Relaxed surfaces of Ni3Pd4 (I4/mmm)

Miller indices refer to the conventional cell with roughly a = 2.7 Å, c = 25.2 Å. A slab's termination, or an adsorbate's site, needn't be the most stable one. Unless it was free, the lattice is the bulk crystal's, which may come from another functional.

A (001) slab (3 Ni and 4 Pd atoms, net moment 4.1 μB), relaxed in r2SCAN:
7
Lattice="2.7161 0 0 0 2.7161 0 0 0 24.7619" pbc="T T F"
Pd 0 0 7.156
Ni 1.358 1.358 8.855
Pd 0 0 10.614
Ni 1.358 1.358 12.381
Pd 0 0 14.148
Ni 1.358 1.358 15.907
Pd 0 0 17.605

A (107) slab (15 Ni and 20 Pd atoms, net moment 21.3 μB), relaxed in r2SCAN:
35
Lattice="2.7161 0 0 -1.358 15.7358 0 0 0 23.0987" pbc="T T F"
Pd 0 14.167 7.11
Pd 0.001 0.894 7.225
Pd 0.001 5.315 7.241
Pd 0 9.769 7.208
Ni 1.358 11.963 7.207
Ni 1.359 3.04 7.33
Ni 1.359 7.49 7.346
Ni 1.358 1.462 9.338
Ni 1.358 10.368 9.304
Pd 0 12.578 9.323
Pd 0 3.704 9.442
Ni 1.358 5.926 9.353
Pd 1.358 14.984 9.429
Pd 0 8.162 9.452
Pd 0 10.884 11.438
Pd 0 2.031 11.546
Ni 1.358 4.25 11.549
Ni 0 15.546 11.509
Pd 0 6.469 11.553
Ni 1.358 8.69 11.59
Pd 1.358 13.352 11.661
Pd 0 0.338 13.647
Ni 1.358 2.574 13.746
Pd 0 4.796 13.657
Pd 0 9.252 13.67
Ni 1.358 7.037 13.761
Pd 1.358 11.657 13.776
Ni 0 13.868 13.794
Ni 1.358 1.009 15.753
Ni 1.357 5.46 15.769
Pd -0.001 3.184 15.857
Pd -0.001 7.605 15.873
Ni 0 12.272 15.892
Pd 1.358 14.467 15.891
Pd 1.358 10.069 15.989

A (105) slab (30 Ni and 40 Pd atoms, net moment 42.5 μB), relaxed in r2SCAN:
70
Lattice="2.7161 0 0 0 28.5203 0 0 0 26.2221" pbc="T T F"
Ni 0 28.41 7.324
Pd 1.358 26.249 7.409
Pd 0 12.133 7.653
Ni 0 24.051 7.848
Ni 1.358 9.959 7.998
Pd 1.358 21.913 8.106
Pd 0 7.821 8.236
Pd 1.358 5.367 8.442
Pd 0 19.467 8.41
Ni 0 3.19 8.769
Ni 1.358 17.318 8.858
Pd 1.358 1.073 9.111
Pd 0 15.163 9.141
Ni 0 27.261 9.386
Ni 1.358 12.982 9.63
Pd 1.358 25.046 9.836
Pd 0 10.817 10.028
Ni 0 22.796 10.09
Ni 1.358 8.582 10.266
Pd 0 6.419 10.638
Pd 1.358 20.634 10.557
Pd 1.358 3.986 10.813
Pd 0 18.236 10.851
Ni 0 1.787 11.216
Ni 1.358 16.02 11.173
Pd 1.358 28.066 11.446
Pd 0 13.814 11.622
Ni 0 25.912 11.87
Ni 1.358 11.661 12.079
Pd 1.358 23.668 12.132
Pd 0 9.432 12.319
Ni 0 21.513 12.586
Ni 1.358 7.255 12.727
Pd 0 5.111 13.021
Pd 1.358 19.402 13.028
Pd 1.358 2.683 13.201
Pd 0 16.912 13.194
Ni 0 0.539 13.495
Ni 1.358 14.801 13.636
Pd 1.358 26.882 13.903
Pd 0 12.646 14.09
Ni 0 24.653 14.143
Ni 1.358 10.402 14.352
Pd 1.358 22.5 14.6
Pd 0 8.248 14.776
Ni 1.358 6.006 15.006
Ni 0 20.294 15.049
Pd 0 3.807 15.409
Pd 1.358 18.078 15.371
Pd 1.358 1.375 15.584
Pd 0 15.679 15.665
Ni 0 27.732 15.956
Ni 1.358 13.518 16.132
Pd 1.358 25.497 16.194
Pd 0 11.268 16.386
Ni 0 23.332 16.592
Ni 1.358 9.053 16.836
Pd 0 6.721 17.111
Pd 1.358 21.151 17.081
Ni 0 18.995 17.364
Ni 1.358 4.603 17.453
Pd 0 2.427 17.78
Pd 1.358 16.847 17.812
Pd 1.358 28.493 17.986
Pd 0 14.401 18.116
Ni 0 26.355 18.224
Ni 1.358 12.263 18.374
Pd 1.358 24.181 18.569
Pd 0 10.065 18.813
Ni 1.358 7.903 18.898

A (103) slab (12 Ni and 16 Pd atoms, net moment 16.9 μB), relaxed in r2SCAN:
28
Lattice="2.7161 0 0 -1.358 13.185 0 0 0 24.2041" pbc="T T F"
Ni 1.358 7.25 7.392
Pd 0 12.875 7.595
Pd 0 5.161 7.797
Ni 1.358 10.779 8.286
Pd 1.358 2.813 8.457
Pd 0 8.741 8.94
Ni 0 0.824 9.4
Ni 1.358 6.455 9.604
Pd 0 11.934 10.163
Pd 0 4.33 10.386
Ni 1.358 9.832 10.881
Pd 1.358 2.021 11.161
Pd 0 7.681 11.48
Ni 0 0.033 12.019
Ni 1.358 5.598 12.185
Pd 0 11.135 12.724
Pd 0 3.61 13.043
Ni 1.358 8.985 13.323
Pd 1.358 1.302 13.818
Pd 0 6.882 14.041
Ni 1.358 12.361 14.6
Ni 1.358 4.808 14.804
Pd 0 10.075 15.264
Pd 0 2.818 15.747
Ni 1.358 8.038 15.918
Pd 1.358 0.471 16.408
Pd 0 5.942 16.609
Ni 1.358 11.566 16.812
